Relaxed surfaces of Au7Al2Re2Si2 (I4/mmm)

Miller indices refer to the conventional cell with roughly a = 3.1 Å, c = 41.5 Å. A slab's termination, or an adsorbate's site, needn't be the most stable one. Unless it was free, the lattice is the bulk crystal's, which may come from another functional.

A (001) slab (4 Al, 14 Au, 4 Re and 4 Si atoms), relaxed in RPBE:
26
Lattice="3.1664 0 0 0 6.3328 0 0 0 35.7729" pbc="T T F"
Au 0 0 7.596
Au 1.583 1.735 9.112
Au 1.583 4.598 9.113
Au 0 0 11.01
Au 0 3.166 11.011
Au 1.583 1.589 12.972
Au 1.583 4.743 12.972
Al 0 0 14.464
Al 0 3.166 14.465
Re 1.583 1.583 16.027
Re 1.583 4.75 16.027
Si 0 0 17.19
Si 0 3.166 17.191
Si 1.583 1.583 18.582
Si 1.583 4.75 18.582
Re 0 0 19.746
Re 0 3.166 19.746
Al 1.583 1.583 21.308
Al 1.583 4.75 21.308
Au 0 3.173 22.801
Au 0 6.327 22.801
Au 1.583 1.583 24.763
Au 1.583 4.75 24.762
Au 0 3.318 26.66
Au 0 6.181 26.661
Au 1.583 1.583 28.177

A (001) slab with CO2H added as an adsorbate (8 Al, 28 Au, 1 C, 1 H, 2 O, 8 Re and 8 Si atoms), relaxed in RPBE with the first 26 atoms held:
56
Lattice="6.3328 0 0 0 6.3328 0 0 0 35.7729" pbc="T T F"
Au 0 0 6.346
Au 3.166 0 6.346
Au 1.583 1.735 7.862
Au 4.75 1.735 7.862
Au 1.583 4.598 7.863
Au 4.75 4.598 7.863
Au 0 0 9.76
Au 3.166 0 9.76
Au 0 3.166 9.761
Au 3.166 3.166 9.761
Au 1.583 1.589 11.722
Au 4.75 1.589 11.722
Au 1.583 4.743 11.722
Au 4.75 4.743 11.722
Al 0 0 13.214
Al 3.166 0 13.214
Al 0 3.166 13.215
Al 3.166 3.166 13.215
Re 1.583 1.583 14.777
Re 4.75 1.583 14.777
Re 1.583 4.75 14.777
Re 4.75 4.75 14.777
Si 0 0 15.94
Si 3.166 0 15.94
Si 0 3.166 15.941
Si 3.166 3.166 15.941
Si 1.583 1.583 17.333
Si 4.75 1.583 17.333
Si 1.583 4.748 17.334
Si 4.75 4.749 17.334
Re 0 -0.001 18.493
Re 3.167 -0.001 18.493
Re 3.167 3.165 18.494
Re 6.332 3.165 18.494
Al 1.583 1.583 20.051
Al 4.75 1.579 20.056
Al 1.583 4.748 20.055
Al 4.75 4.751 20.067
Au 0.01 0.007 21.544
Au 3.156 0.007 21.544
Au 0.003 3.157 21.544
Au 3.164 3.157 21.544
Au 4.75 1.568 23.508
Au 1.583 4.726 23.534
Au 4.75 4.752 23.456
Au 1.583 1.587 23.555
Au 3.267 3.281 25.391
Au 6.232 3.281 25.391
Au 3.229 6.196 25.378
Au 6.27 6.196 25.378
Au 1.583 1.586 26.817
Au 4.75 1.587 27.205
C 4.75 1.05 29.23
O 4.75 6.226 29.572
H 4.75 2.921 29.668
O 4.75 2.064 30.135

A (001) slab with CO2H added as an adsorbate (8 Al, 28 Au, 1 C, 1 H, 2 O, 8 Re and 8 Si atoms), relaxed in RPBE with the first 26 atoms held:
56
Lattice="6.3328 0 0 0 6.3328 0 0 0 35.7729" pbc="T T F"
Au 0 0 6.346
Au 3.166 0 6.346
Au 1.583 1.735 7.862
Au 4.75 1.735 7.862
Au 1.583 4.598 7.863
Au 4.75 4.598 7.863
Au 0 0 9.76
Au 3.166 0 9.76
Au 0 3.166 9.761
Au 3.166 3.166 9.761
Au 1.583 1.589 11.722
Au 4.75 1.589 11.722
Au 1.583 4.743 11.722
Au 4.75 4.743 11.722
Al 0 0 13.214
Al 3.166 0 13.214
Al 0 3.166 13.215
Al 3.166 3.166 13.215
Re 1.583 1.583 14.777
Re 4.75 1.583 14.777
Re 1.583 4.75 14.777
Re 4.75 4.75 14.777
Si 0 0 15.94
Si 3.166 0 15.94
Si 0 3.166 15.941
Si 3.166 3.166 15.941
Si 1.582 1.583 17.334
Si 4.75 1.583 17.333
Si 1.583 4.749 17.334
Si 4.749 4.749 17.334
Re 3.165 0.001 18.494
Re -0.001 3.167 18.494
Re 3.165 3.165 18.495
Re -0.001 6.332 18.493
Al 1.577 1.583 20.059
Al 4.752 1.582 20.051
Al 1.586 4.749 20.065
Al 4.744 4.749 20.056
Au 3.172 0.013 21.547
Au 3.173 3.151 21.548
Au 6.324 3.171 21.54
Au 6.325 6.327 21.54
Au 1.549 1.581 23.492
Au 1.586 4.746 23.476
Au 4.75 4.748 23.527
Au 4.769 1.58 23.55
Au 3.094 3.254 25.349
Au 3.094 6.234 25.35
Au 0.06 3.273 25.398
Au 0.061 6.223 25.395
Au 4.678 1.58 26.892
Au 1.75 1.586 27.235
C 0.768 1.521 29.063
O 5.875 1.504 29.153
H 2.436 1.512 29.978
O 1.489 1.494 30.213

A (001) slab with CO2H added as an adsorbate (8 Al, 28 Au, 1 C, 1 H, 2 O, 8 Re and 8 Si atoms), relaxed in RPBE with the first 26 atoms held:
56
Lattice="6.3328 0 0 0 6.3328 0 0 0 35.7729" pbc="T T F"
Au 0 0 6.346
Au 3.166 0 6.346
Au 1.583 1.735 7.862
Au 4.75 1.735 7.862
Au 1.583 4.598 7.863
Au 4.75 4.598 7.863
Au 0 0 9.76
Au 3.166 0 9.76
Au 0 3.166 9.761
Au 3.166 3.166 9.761
Au 1.583 1.589 11.722
Au 4.75 1.589 11.722
Au 1.583 4.743 11.722
Au 4.75 4.743 11.722
Al 0 0 13.214
Al 3.166 0 13.214
Al 0 3.166 13.215
Al 3.166 3.166 13.215
Re 1.583 1.583 14.777
Re 4.75 1.583 14.777
Re 1.583 4.75 14.777
Re 4.75 4.75 14.777
Si 0 0 15.94
Si 3.166 0 15.94
Si 0 3.166 15.941
Si 3.166 3.166 15.941
Si 1.582 1.583 17.333
Si 4.751 1.583 17.333
Si 1.585 4.749 17.334
Si 4.748 4.749 17.334
Re 3.166 0.001 18.496
Re 0 3.167 18.494
Re 3.166 3.164 18.496
Re 0 6.331 18.493
Al 1.573 1.582 20.05
Al 4.76 1.582 20.05
Al 1.59 4.749 20.06
Al 4.743 4.749 20.06
Au 3.166 0.024 21.542
Au 3.166 3.141 21.543
Au 0 3.173 21.541
Au 0 6.325 21.541
Au 1.558 1.58 23.539
Au 4.775 1.58 23.539
Au 1.605 4.745 23.483
Au 4.728 4.745 23.483
Au 0 3.306 25.365
Au 3.166 3.26 25.356
Au 0 6.185 25.363
Au 3.166 6.225 25.356
Au 1.6 1.58 26.966
Au 4.733 1.58 26.966
O 1.155 1.513 29.157
O 5.178 1.513 29.157
C 0 1.496 29.679
H 0 1.462 30.791
